Relaxed point defects in Mg2SiO4 (Pnma)

Each is one defect in a periodic cell, named by the atoms that it adds and removes. Nearby atoms may have rearranged, and its site needn't be the most stable one. Unless it was free, the lattice is the bulk crystal's, which may come from another functional.

As in place of one O atom (AsMg32O63Si16, charge -1), loosely relaxed in r2SCAN:
112
Lattice="0 -5.9744 -9.5041 0 5.9744 -9.5041 10.1835 -5.9744 0" pbc="T T T"
O 1.739 -0.354 -17.639
Si 0.934 -1.603 -16.973
Mg 5.093 -2.984 -16.638
Si 9.189 -4.495 -16.275
O 8.444 -5.785 -15.562
O 8.522 -3.172 -15.571
O 6.049 -1.501 -15.53
O 0.458 1.397 -15.464
O 0.923 -1.522 -15.354
O 5.635 -4.478 -15.333
O 3.423 -3.189 -15.326
O 3.541 0.128 -15.231
Si 4.134 -4.495 -14.627
Mg 2.832 -1.544 -14.252
Mg 10.062 -6.009 -14.238
Mg 7.347 -4.484 -14.223
Si 6.066 -1.487 -13.914
O 6.736 -6.176 -13.214
O 6.785 -2.785 -13.215
O 4.574 -1.509 -13.196
O 9.203 -4.474 -13.141
O 9.598 -7.482 -12.958
O 4.17 -4.493 -13.019
O 1.626 -0.171 -12.986
O 1.65 -2.765 -12.94
Si 0.92 -1.46 -12.255
Mg 7.877 -7.446 -11.854
Mg 5.075 -5.976 -11.889
Mg 2.288 -4.44 -11.891
Mg 5.179 -3.015 -11.919
Mg 5.121 -0.009 -11.862
Mg 2.261 1.507 -11.933
Mg 7.923 -1.48 -11.828
Si 9.205 -4.467 -11.527
O 8.461 -9.159 -10.856
O 0.5 -4.477 -10.905
O 6.02 -7.473 -10.776
O 8.51 -5.77 -10.823
O 8.512 -3.163 -10.818
O 6.074 -1.477 -10.789
O 0.53 1.529 -10.842
O 3.6 -3.138 -10.694
O 0.86 -1.394 -10.661
O 3.437 -5.729 -10.554
O 5.715 -4.512 -10.647
O 3.417 0.249 -10.604
O 3.443 2.833 -10.563
O 0.947 4.517 -10.595
O 5.639 1.497 -10.547
Si 4.222 -4.44 -9.88
Si 4.135 1.525 -9.859
Mg 2.873 -1.405 -9.657
Mg 10 -8.869 -9.558
Mg 2.843 -7.434 -9.536
Mg 0.102 -5.876 -9.451
Mg 10.181 -5.922 -9.486
Mg 10.151 -2.959 -9.527
Mg 7.357 1.462 -9.458
Mg 7.345 -4.486 -9.446
Si 6.064 -7.487 -9.158
Si 6.085 -1.478 -9.17
O 6.748 -8.798 -8.451
O 6.815 -6.217 -8.452
O 6.777 -2.771 -8.455
O 4.584 -1.426 -8.506
O 9.153 -10.486 -8.385
O 4.569 -7.472 -8.442
O 9.216 -4.44 -8.394
O 6.779 -0.187 -8.436
O 4.494 -4.543 -8.299
As 1.896 -3.172 -8.311
O 9.577 -7.373 -8.191
O 9.634 -1.482 -8.18
O 1.584 -0.102 -8.187
O 4.155 1.505 -8.244
O 1.597 3.072 -8.195
Si 0.927 -1.457 -7.465
Mg 4.965 -2.971 -7.165
Mg 5.101 0.008 -7.157
Mg 2.255 1.464 -7.162
Mg 7.924 -7.456 -7.085
Mg 5.206 -5.961 -7.134
Mg 7.886 -1.496 -7.102
Mg 2.196 -4.916 -6.805
Si 9.213 -4.462 -6.779
O 8.493 -5.749 -6.062
O 8.523 -3.152 -6.062
O 0.525 1.511 -6.055
O 5.975 -1.499 -6.034
O 5.693 -4.486 -5.793
O 0.86 -1.416 -5.817
O 3.43 0.183 -5.837
O 3.484 -3.221 -5.68
Si 4.232 -4.502 -5.044
Mg 10.166 -8.947 -4.75
Mg 2.789 -1.503 -4.811
Mg 10.16 -5.954 -4.739
Mg 7.38 -4.463 -4.715
Mg 10.168 -2.998 -4.743
Si 6.012 -1.495 -4.419
O 6.764 -6.163 -3.696
O 9.201 -4.475 -3.666
O 6.727 -2.788 -3.703
O 4.524 -1.487 -3.686
O 9.636 -7.448 -3.405
O 4.214 -4.509 -3.432
O 1.65 -2.774 -3.426
O 1.667 -0.17 -3.429
Si 0.96 -1.463 -2.712
Mg 5.1 -2.982 -2.371
Si 9.186 -4.494 -2.048
O 8.49 -5.776 -1.315

As in place of one O atom (AsMg32O63Si16, charge +1), loosely relaxed in r2SCAN:
112
Lattice="0 -5.9744 -9.5041 0 5.9744 -9.5041 10.1835 -5.9744 0" pbc="T T T"
O 1.726 -0.342 -17.661
Si 0.928 -1.591 -16.982
Mg 5.108 -2.982 -16.621
Si 9.203 -4.495 -16.312
O 8.507 -5.784 -15.574
O 8.544 -3.183 -15.585
O 0.542 1.464 -15.628
O 6.081 -1.518 -15.514
O 0.935 -1.52 -15.362
O 5.632 -4.466 -15.282
O 3.426 -3.178 -15.308
O 3.592 0.1 -15.188
Si 4.128 -4.473 -14.584
Mg 10.142 -5.997 -14.273
Mg 7.379 -4.475 -14.232
Mg 2.851 -1.544 -14.234
Si 6.084 -1.485 -13.901
O 6.722 -6.126 -13.193
O 9.25 -4.484 -13.176
O 6.816 -2.782 -13.201
O 4.592 -1.524 -13.168
O 4.128 -4.436 -12.952
O 1.658 -0.174 -12.978
O 9.632 -7.475 -12.95
O 1.688 -2.772 -12.897
Si 0.946 -1.457 -12.244
Mg 7.874 -7.431 -11.892
Mg 5.037 -5.958 -11.864
Mg 2.191 -4.533 -11.94
Mg 5.248 -3.007 -11.948
Mg 5.139 0.024 -11.866
Mg 2.28 1.525 -11.946
Mg 7.933 -1.494 -11.848
Si 9.214 -4.469 -11.559
O 8.406 -9.182 -10.915
O 0.458 -4.495 -10.935
O 0.532 1.53 -10.858
O 6.011 -7.418 -10.773
O 8.507 -5.768 -10.842
O 8.486 -3.183 -10.838
O 5.979 -1.499 -10.76
O 5.532 -4.376 -10.554
O 0.9 -1.395 -10.632
O 3.443 0.309 -10.622
O 5.656 1.534 -10.551
O 3.457 2.872 -10.57
O 0.924 4.499 -10.628
O 3.387 -5.734 -10.532
O 3.142 -3.179 -10.046
Si 4.161 1.581 -9.861
Mg 9.874 -8.842 -9.657
Si 4.12 -4.521 -9.719
Mg 2.859 -1.161 -9.569
Mg 2.819 -7.475 -9.517
Mg 0.033 -5.924 -9.502
Mg 10.158 -5.901 -9.526
Mg 7.35 -4.46 -9.455
Mg 10.152 -2.965 -9.539
Mg 7.335 1.456 -9.463
Si 6.066 -7.467 -9.156
Si 6.029 -1.489 -9.14
O 6.783 -8.767 -8.458
O 6.808 -6.18 -8.458
As 1.804 -3.362 -8.533
O 9.163 -10.458 -8.424
O 4.576 -7.468 -8.43
O 9.231 -4.457 -8.411
O 6.729 -2.787 -8.434
O 4.524 -1.455 -8.438
O 6.739 -0.194 -8.433
O 9.652 -7.418 -8.2
O 9.625 -1.487 -8.192
O 1.671 -0.103 -8.241
O 4.167 1.516 -8.244
O 1.605 3.088 -8.208
O 4.36 -4.614 -8.142
Si 0.985 -1.4 -7.521
Mg 7.937 -7.472 -7.085
Mg 5.256 -5.996 -7.071
Mg 5.076 -2.994 -7.099
Mg 7.896 -1.497 -7.093
Mg 5.098 0.023 -7.117
Mg 2.286 1.521 -7.143
Mg 2.375 -4.942 -6.871
Si 9.225 -4.473 -6.792
O 8.523 -5.778 -6.089
O 8.534 -3.167 -6.076
O 0.545 1.488 -6.08
O 6 -1.472 -6.022
O 0.951 -1.488 -5.906
O 5.717 -4.472 -5.773
O 3.43 0.202 -5.801
O 3.469 -3.259 -5.744
Si 4.248 -4.5 -5.033
Mg 10.171 -5.984 -4.777
Mg 0.01 -2.994 -4.782
Mg 2.825 -1.525 -4.805
Mg 7.397 -4.446 -4.71
Mg 10.18 -3 -4.749
Si 6.023 -1.456 -4.407
O 6.768 -6.155 -3.686
O 9.208 -4.499 -3.7
O 6.747 -2.748 -3.704
O 4.529 -1.463 -3.689
O 9.639 -7.475 -3.456
O 1.66 -2.793 -3.463
O 1.66 -0.205 -3.47
O 4.226 -4.47 -3.428
Si 0.952 -1.496 -2.743
Mg 5.122 -2.951 -2.375
Si 9.147 -4.521 -2.087
O 8.465 -5.8 -1.329

As in place of one O atom (AsMg32O63Si16, charge +3), loosely relaxed in r2SCAN:
112
Lattice="0 -5.9744 -9.5041 0 5.9744 -9.5041 10.1835 -5.9744 0" pbc="T T T"
O 1.668 -0.419 -17.771
Si 0.88 -1.635 -16.999
Mg 5.043 -2.93 -16.621
Si 9.206 -4.456 -16.301
O 8.624 -5.774 -15.581
O 8.506 -3.186 -15.566
O 0.594 1.666 -15.595
O 6.074 -1.445 -15.544
O 0.912 -1.52 -15.383
O 5.608 -4.428 -15.304
O 3.392 -3.149 -15.328
O 3.47 0.136 -15.242
Si 4.105 -4.438 -14.598
Mg 10.181 -6.016 -14.231
Mg 7.324 -4.44 -14.19
Mg 10.059 -2.914 -14.168
Mg 2.801 -1.534 -14.228
Si 6.049 -1.448 -13.915
O 6.715 -6.106 -13.208
O 9.259 -4.491 -13.186
O 6.777 -2.731 -13.205
O 4.549 -1.482 -13.209
O 4.112 -4.445 -12.977
O 9.624 -7.487 -12.909
O 1.654 -2.8 -12.916
O 1.64 -0.206 -12.934
Si 0.94 -1.504 -12.209
Mg 7.859 -7.442 -11.86
Mg 5.071 -5.941 -11.906
Mg 2.253 -4.454 -11.858
Mg 5.104 -2.952 -11.918
Mg 5.07 0.044 -11.912
Mg 2.24 1.522 -11.945
Mg 7.87 -1.492 -11.809
Si 9.238 -4.508 -11.565
O 8.513 -3.208 -10.866
O 8.429 -9.164 -10.841
O 5.945 -7.445 -10.795
O 8.545 -5.808 -10.848
O 0.493 -4.448 -10.809
O 6.001 -1.454 -10.783
O 0.545 1.481 -10.842
O 5.676 -4.436 -10.664
O 0.948 -1.52 -10.573
O 3.418 0.25 -10.624
O 5.61 1.532 -10.603
O 3.402 2.808 -10.625
O 0.874 4.466 -10.61
O 3.442 -5.733 -10.467
O 3.427 -3.149 -10.432
Si 4.249 -4.44 -9.853
Si 4.121 1.536 -9.884
Mg 2.906 -1.343 -9.66
Mg 9.982 -8.896 -9.639
Mg 7.386 -4.453 -9.582
Mg 10.117 -3.011 -9.541
Mg 0.013 0.01 -9.515
Mg 10.16 -0.016 -9.502
Mg 7.283 1.499 -9.512
Si 5.984 -7.458 -9.184
Si 6.053 -1.453 -9.169
O 6.867 -6.22 -8.574
O 6.686 -8.765 -8.458
O 4.473 -7.432 -8.47
O 6.773 -2.759 -8.467
O 9.337 -10.398 -8.396
O 9.217 -4.499 -8.425
O 4.54 -1.467 -8.448
O 6.744 -0.152 -8.442
O 4.129 1.524 -8.266
O 9.714 -7.554 -8.17
O 4.537 -4.514 -8.241
O 9.582 -1.518 -8.203
O 1.74 -0.331 -8.181
O 1.547 3.024 -8.198
Mg 3.405 -5.989 -7.637
Si 0.939 -1.453 -7.335
Mg 7.929 -7.618 -7.179
As 1.97 -3.679 -7.165
Mg 5.163 -2.895 -7.155
Mg 2.257 1.465 -7.151
Mg 7.898 -1.458 -7.095
Mg 5.082 0.067 -7.142
Mg 6.199 -5.626 -6.886
Si 9.144 -4.446 -6.812
O 8.23 -5.688 -6.203
O 8.499 -3.136 -6.066
O 0.441 1.417 -6.083
O 6.015 -1.427 -6.038
O 3.218 -3.174 -5.861
O 3.391 0.234 -5.811
O 5.579 -4.244 -5.711
O 0.81 -1.379 -5.741
Si 4.069 -4.489 -5.103
Mg 10.114 -5.907 -4.669
Mg 10.172 -2.988 -4.747
Mg 2.752 -1.334 -4.683
Mg 7.361 -4.333 -4.58
Si 6.021 -1.429 -4.42
O 6.703 -6.081 -3.727
O 6.733 -2.701 -3.668
O 4.507 -1.463 -3.743
O 9.2 -4.456 -3.639
O 4.072 -4.41 -3.508
O 1.595 -2.747 -3.453
O 9.569 -7.404 -3.402
O 1.616 -0.15 -3.375
Si 0.89 -1.465 -2.712
Mg 5.056 -2.946 -2.408
Si 9.178 -4.49 -2.02
O 8.489 -5.781 -1.294
Mg 2.717 -1.594 -0.208

As in place of one O atom (AsMg32O63Si16, atomic moments summing to 0.6 μB), loosely relaxed in r2SCAN:
112
Lattice="0 -5.9744 -9.5041 0 5.9744 -9.5041 10.1835 -5.9744 0" pbc="T T T"
O 1.708 -0.338 -17.656
Si 0.919 -1.599 -16.982
Mg 5.097 -2.984 -16.633
Si 9.188 -4.485 -16.271
O 8.448 -5.779 -15.582
O 8.521 -3.165 -15.57
O 6.049 -1.499 -15.525
O 0.462 1.42 -15.472
O 0.922 -1.505 -15.364
O 5.63 -4.482 -15.326
O 3.422 -3.19 -15.324
O 3.556 0.121 -15.225
Si 4.132 -4.494 -14.618
Mg 10.06 -6.005 -14.239
Mg 7.339 -4.476 -14.218
Mg 10.157 -2.972 -14.237
Mg 2.841 -1.55 -14.247
Si 6.065 -1.487 -13.908
O 6.742 -6.171 -13.212
O 6.78 -2.785 -13.205
O 4.572 -1.505 -13.188
O 9.201 -4.478 -13.144
O 9.603 -7.482 -12.955
O 4.164 -4.488 -13.007
O 1.631 -0.169 -12.987
O 1.655 -2.767 -12.938
Si 0.927 -1.458 -12.264
Mg 7.871 -7.443 -11.865
Mg 5.08 -5.977 -11.894
Mg 2.282 -4.452 -11.898
Mg 5.162 -3.007 -11.912
Mg 5.125 0.004 -11.872
Mg 2.268 1.517 -11.942
Mg 7.914 -1.491 -11.824
Si 9.208 -4.475 -11.531
O 8.443 -9.163 -10.868
O 0.497 -4.454 -10.874
O 6.023 -7.465 -10.777
O 8.525 -5.783 -10.82
O 8.509 -3.177 -10.814
O 6.045 -1.48 -10.781
O 0.536 1.524 -10.847
O 0.882 -1.404 -10.659
O 3.438 -5.739 -10.556
O 5.71 -4.51 -10.632
O 3.571 -3.147 -10.647
O 3.423 0.262 -10.614
O 5.641 1.506 -10.552
O 3.444 2.841 -10.568
O 0.941 4.508 -10.598
Si 4.225 -4.461 -9.88
Si 4.138 1.538 -9.861
Mg 2.858 -1.38 -9.716
Mg 9.975 -8.84 -9.631
Mg 2.837 -7.44 -9.538
Mg 0.054 -5.92 -9.48
Mg 7.361 -4.485 -9.453
Mg 10.154 -2.969 -9.532
Mg 0.011 0.058 -9.498
Mg 7.346 1.466 -9.459
Si 6.065 -7.481 -9.16
Si 6.049 -1.489 -9.164
O 6.762 -8.786 -8.45
O 4.536 -1.472 -8.485
O 9.231 -10.44 -8.388
O 4.569 -7.467 -8.442
O 6.808 -6.203 -8.45
O 9.231 -4.461 -8.396
O 6.758 -2.778 -8.45
O 6.742 -0.189 -8.44
O 4.408 -4.513 -8.281
As 1.887 -3.218 -8.287
O 9.626 -7.424 -8.191
O 9.617 -1.49 -8.189
O 1.626 -0.117 -8.194
O 4.154 1.505 -8.246
O 1.598 3.082 -8.199
Si 0.935 -1.402 -7.429
Mg 2.269 1.489 -7.157
Mg 7.917 -7.458 -7.08
Mg 5.194 -5.966 -7.135
Mg 5.065 -2.992 -7.135
Mg 7.881 -1.498 -7.104
Mg 5.082 0.003 -7.148
Mg 2.191 -4.98 -6.773
Si 9.221 -4.467 -6.779
O 8.509 -5.762 -6.068
O 8.525 -3.159 -6.067
O 0.534 1.507 -6.06
O 5.991 -1.495 -6.034
O 5.699 -4.482 -5.801
O 0.877 -1.41 -5.804
O 3.425 0.184 -5.829
O 3.48 -3.221 -5.726
Si 4.233 -4.492 -5.055
Mg 2.805 -1.503 -4.789
Mg 10.162 -5.949 -4.725
Mg 7.384 -4.467 -4.71
Mg 10.174 -2.996 -4.748
Si 6.023 -1.492 -4.419
O 6.765 -6.161 -3.692
O 9.213 -4.479 -3.662
O 6.737 -2.786 -3.706
O 4.533 -1.486 -3.693
O 9.632 -7.45 -3.402
O 4.213 -4.489 -3.445
O 1.653 -2.772 -3.435
O 1.661 -0.169 -3.419
Si 0.956 -1.468 -2.713
Mg 5.106 -2.974 -2.373
Si 9.184 -4.495 -2.048
O 8.499 -5.78 -1.304

As in place of one O atom (AsMg32O63Si16, charge +2, atomic moments summing to 0.6 μB), loosely relaxed in r2SCAN:
112
Lattice="0 -5.9744 -9.5041 0 5.9744 -9.5041 10.1835 -5.9744 0" pbc="T T T"
O 1.676 -0.443 -17.771
Si 0.879 -1.647 -16.998
Mg 5.032 -2.917 -16.608
Si 9.147 -4.472 -16.334
O 0.555 1.659 -15.748
O 8.597 -5.786 -15.57
O 8.475 -3.198 -15.573
O 6.074 -1.438 -15.534
O 0.915 -1.522 -15.383
O 5.602 -4.422 -15.295
O 3.388 -3.138 -15.316
O 3.476 0.185 -15.2
Si 4.099 -4.434 -14.591
Mg 0 -0.041 -14.256
Mg 7.329 -4.441 -14.193
Mg 10.101 -2.932 -14.226
Mg 2.818 -1.496 -14.224
Si 6.055 -1.447 -13.907
O 6.736 -6.099 -13.193
O 9.283 -4.486 -13.201
O 6.773 -2.742 -13.201
O 4.557 -1.48 -13.196
O 4.112 -4.436 -12.97
O 9.625 -7.486 -12.92
O 1.654 -2.803 -12.915
O 1.638 -0.208 -12.935
Si 0.937 -1.507 -12.211
Mg 2.264 1.513 -11.952
Mg 7.869 -7.443 -11.851
Mg 5.08 -5.934 -11.897
Mg 2.256 -4.469 -11.859
Mg 5.106 -2.949 -11.91
Mg 5.086 0.046 -11.898
Mg 7.877 -1.489 -11.822
Si 9.25 -4.5 -11.578
O 8.546 -5.794 -10.863
O 8.524 -3.202 -10.874
O 8.448 -9.159 -10.843
O 5.945 -7.443 -10.779
O 0.493 -4.472 -10.816
O 6 -1.464 -10.765
O 0.553 1.479 -10.847
O 5.684 -4.432 -10.664
O 0.942 -1.523 -10.578
O 3.422 0.252 -10.607
O 5.618 1.531 -10.576
O 3.41 2.814 -10.602
O 0.884 4.462 -10.621
O 3.45 -5.726 -10.474
O 3.437 -3.147 -10.423
Si 4.126 1.537 -9.868
Si 4.26 -4.44 -9.842
Mg 10.012 -8.931 -9.597
Mg 7.388 -4.443 -9.576
Mg 2.89 -1.341 -9.649
Mg 10.177 -5.969 -9.519
Mg 10.129 -3.015 -9.547
Mg 10.149 -0.022 -9.505
Mg 7.292 1.492 -9.486
Si 5.974 -7.449 -9.169
Si 6.034 -1.471 -9.147
O 6.877 -6.219 -8.578
O 9.163 -10.442 -8.435
O 6.655 -8.763 -8.444
O 4.465 -7.397 -8.445
O 9.212 -4.486 -8.428
O 6.755 -2.771 -8.447
O 4.522 -1.465 -8.436
O 6.727 -0.166 -8.43
O 9.656 -7.507 -8.189
O 4.569 -4.532 -8.241
O 9.581 -1.522 -8.203
O 1.707 -0.312 -8.198
O 4.125 1.527 -8.25
O 1.54 3.008 -8.193
Mg 3.377 -5.927 -7.586
As 1.786 -3.657 -7.538
Si 0.908 -1.461 -7.371
Mg 7.919 -7.609 -7.173
Mg 2.249 1.445 -7.15
Mg 5.061 -2.89 -7.078
Mg 7.879 -1.475 -7.09
Mg 5.08 0.063 -7.127
Mg 6.178 -5.616 -6.908
Si 9.145 -4.447 -6.812
O 8.233 -5.686 -6.205
O 8.515 -3.133 -6.062
O 0.444 1.416 -6.083
O 6.025 -1.415 -6.016
O 0.794 -1.387 -5.772
O 3.389 0.24 -5.805
O 5.646 -4.289 -5.679
O 3.445 -3.067 -5.746
Si 4.1 -4.422 -5.078
Mg 10.138 -5.92 -4.676
Mg 10.175 -2.992 -4.75
Mg 2.799 -1.415 -4.729
Mg 7.361 -4.346 -4.581
Si 6.029 -1.421 -4.4
O 6.734 -6.105 -3.697
O 6.744 -2.699 -3.655
O 4.529 -1.43 -3.694
O 9.208 -4.463 -3.644
O 4.121 -4.43 -3.463
O 1.604 -2.772 -3.458
O 9.584 -7.427 -3.42
O 1.633 -0.17 -3.392
Si 0.905 -1.482 -2.729
Mg 5.064 -2.945 -2.395
Si 9.179 -4.491 -2.024
O 8.483 -5.786 -1.311
Mg 2.733 -1.571 -0.199
